Relaxed point defects in Tl2Si2O7 (C2/m)

Each is one defect in a periodic cell, named by the atoms that it adds and removes. Nearby atoms may have rearranged, and its site needn't be the most stable one. Unless it was free, the lattice is the bulk crystal's, which may come from another functional.

One interstitial Si atom (O42Si13Tl12, charge +3, atomic moments summing to 0.8 μB), loosely relaxed in r2SCAN:
67
Lattice="2.1224 0 -9.2383 1.0612 -8.8365 -4.6192 -10.3543 -4.4183 -0.0129" pbc="T T T"
Tl -3.754 -11.358 -13.62
O -5.741 -11.878 -12.738
O -2.288 -10.23 -12.547
O 0.261 -8.967 -12.435
Si -2.731 -8.753 -11.979
O -4.357 -8.74 -11.82
Si -5.893 -8.663 -11.282
Si 1.153 -8.833 -11.093
O -2.035 -8.601 -10.517
O 1.394 -4.372 -10.541
O -6.268 -10.013 -10.44
O -6.154 -7.341 -10.352
O 0.735 -7.482 -10.289
O -3 -5.817 -10.295
Tl -4.906 -11.253 -9.359
Tl -1.281 -10.265 -9.27
Tl -8.191 -7.052 -9.289
Tl -1.345 -6.927 -9.298
Tl 2.071 -6.113 -9.302
Tl -1.25 -1.81 -9.214
Tl -4.83 -6.312 -8.997
O -6.871 -11.869 -8.349
O -3.34 -10.132 -8.227
O -6.813 -5.736 -8.156
O 0.014 -5.694 -8.232
O 0.195 -2.966 -8.139
O -7.737 -8.861 -8
O -0.653 -8.697 -7.944
O -3.291 -7.39 -7.929
O -4.324 -4.44 -7.795
Si -0.241 -4.341 -7.37
Si -3.677 -8.844 -7.269
Si -7.119 -4.403 -7.253
O -1.844 -4.168 -7.144
O -5.287 -8.86 -7.03
O -8.687 -4.45 -6.834
Si -6.859 -8.897 -6.639
Si -3.313 -4.32 -6.57
Si 0.152 -8.835 -6.544
O -2.89 -8.952 -5.857
O -6.235 -4.384 -5.867
O 0.464 -4.432 -5.923
O -7.226 -7.55 -5.799
O -7.177 -10.238 -5.742
O -0.213 -7.531 -5.649
O -0.288 -1.317 -5.545
O -3.671 -3.179 -5.375
O -3.352 -5.453 -5.299
Tl -9.176 -7.081 -4.811
Tl -9.177 -10.559 -4.699
Tl -5.894 -6.248 -4.688
Tl -2.187 -7.3 -4.54
Si -3.395 -4.33 -3.971
O -4.427 -7.546 -3.761
O -7.849 -5.724 -3.656
O -1.875 -3.544 -3.723
O -0.661 -6.041 -3.481
O -9.013 -8.636 -3.326
O -4.948 -4.146 -3.318
Si -8.181 -4.361 -2.833
O -2.921 -5.333 -2.686
Si -1.342 -4.801 -2.695
O -9.639 -4.406 -2.163
Si -5.364 -4.357 -1.703
O -7.033 -4.259 -1.635
O -1.31 -1.403 -1.188
O -4.909 -3.069 -0.867

Tl in place of one O atom (O41Si12Tl13, charge +5), loosely relaxed in r2SCAN:
66
Lattice="2.1224 0 -9.2383 1.0612 -8.8365 -4.6192 -10.3543 -4.4183 -0.0129" pbc="T T T"
O -6.184 -12.136 -13.22
O -2.308 -10.355 -12.758
O 0.133 -8.83 -12.448
Si -2.63 -8.964 -11.911
O -4.251 -9.092 -11.725
Tl -4.95 -11.739 -11.415
Si -5.785 -8.876 -11.235
Si 1.015 -8.903 -11.097
O -1.918 -8.943 -10.451
O 1.687 -4.615 -10.54
O -6.052 -10.325 -10.38
O -6.031 -7.634 -10.247
O 0.731 -7.583 -10.178
O -2.763 -5.775 -10.094
Tl -8.161 -7.432 -9.315
Tl -4.817 -6.183 -9.171
Tl -1.36 -1.706 -9.167
Tl -1.383 -7.216 -9.142
Tl 1.976 -6.307 -9.057
Si -8.055 -4.703 -8.393
O -0.002 -3.105 -8.403
Tl -4.726 -11.348 -8.319
O -6.996 -5.933 -8.305
O -6.708 -11.96 -8.208
O -3.276 -9.971 -8.164
O -0.082 -5.741 -8.216
O -3.421 -7.327 -7.974
O -7.654 -9.04 -7.885
O -0.844 -8.974 -7.724
O -4.618 -4.274 -7.689
Si -0.431 -4.365 -7.408
Si -3.676 -8.715 -7.176
O 1.62 -8.492 -7.099
O -2.022 -4.293 -7.025
O 1.524 -0.159 -6.956
O -5.248 -8.972 -6.82
Si -6.84 -8.852 -6.492
Si 0.111 -8.577 -6.496
Si -3.506 -4.413 -6.413
O 0.457 -4.239 -6.056
O -0.431 -7.197 -5.852
O -2.84 -8.822 -5.795
O -7.197 -7.44 -5.741
O -0.398 -1.432 -5.655
O -3.864 -5.778 -5.61
O -7.192 -10.133 -5.53
O -3.986 -3.101 -5.509
Tl -5.652 -11.485 -4.953
Tl 0.958 -5.945 -4.797
Tl 1.015 -2.65 -4.609
Tl -2.41 -7.057 -4.512
Tl -5.861 -6.36 -4.493
Tl -2.358 -1.806 -4.55
O -0.98 -5.768 -3.6
O -4.435 -7.583 -3.473
O -7.951 -5.812 -3.541
O -1.058 -3.054 -3.365
O -8.815 -8.81 -3.333
O -5.355 -4.638 -3.273
Si -8.238 -4.453 -2.705
Si -1.35 -4.503 -2.658
O -2.906 -4.653 -2.247
Si -4.463 -4.605 -1.886
O -7.455 -4.474 -1.274
O -4.79 -3.071 -1.307
O -0.777 -0.706 -0.477
